Relaxed surfaces of ThHfN2 (R-3m)

Miller indices refer to the conventional cell with roughly a = 3.4 Å, c = 17.2 Å. A slab's termination, or an adsorbate's site, needn't be the most stable one. Unless it was free, the lattice is the bulk crystal's, which may come from another functional.

A (10-14) slab (3 Hf, 6 N and 3 Th atoms), relaxed in RPBE:
12
Lattice="3.3603 0 0 0 7.0526 0 0 0 20.7648" pbc="T T F"
N 0 4.256 7.807
N 0 0.314 8.045
Th 1.68 2.25 7.957
Hf 1.68 5.76 8.136
N 1.68 5.838 10.273
Hf 0 0.324 10.382
Th 0 3.851 10.382
N 1.68 1.863 10.491
Hf 1.68 1.941 12.629
N 0 0.334 12.72
Th 1.68 5.451 12.807
N 0 3.445 12.957

A (10-14) slab with H added as an adsorbate (1 H, 6 Hf, 12 N and 6 Th atoms), relaxed in RPBE with the first 14 atoms held:
25
Lattice="6.7206 0 0 0 7.0526 0 0 0 20.7648" pbc="T T F"
N 0 4.256 6.557
N 3.36 4.256 6.557
Th 1.68 2.25 6.707
Th 5.04 2.25 6.707
N 0 0.314 6.795
N 3.36 0.314 6.795
Hf 1.68 5.76 6.886
Hf 5.04 5.76 6.886
N 1.68 5.838 9.023
N 5.04 5.838 9.023
Hf 0 0.324 9.132
Hf 3.36 0.324 9.132
Th 0 3.851 9.132
Th 3.36 3.851 9.132
N 1.684 1.864 9.235
N 5.037 1.864 9.235
N 0 0.362 11.389
Hf 1.677 1.951 11.364
Hf 5.044 1.951 11.364
N 3.36 0.326 11.479
N 0 3.397 11.633
N 3.36 3.465 11.698
Th 1.629 5.465 11.66
Th 5.092 5.465 11.66
H 0 5.538 13.347
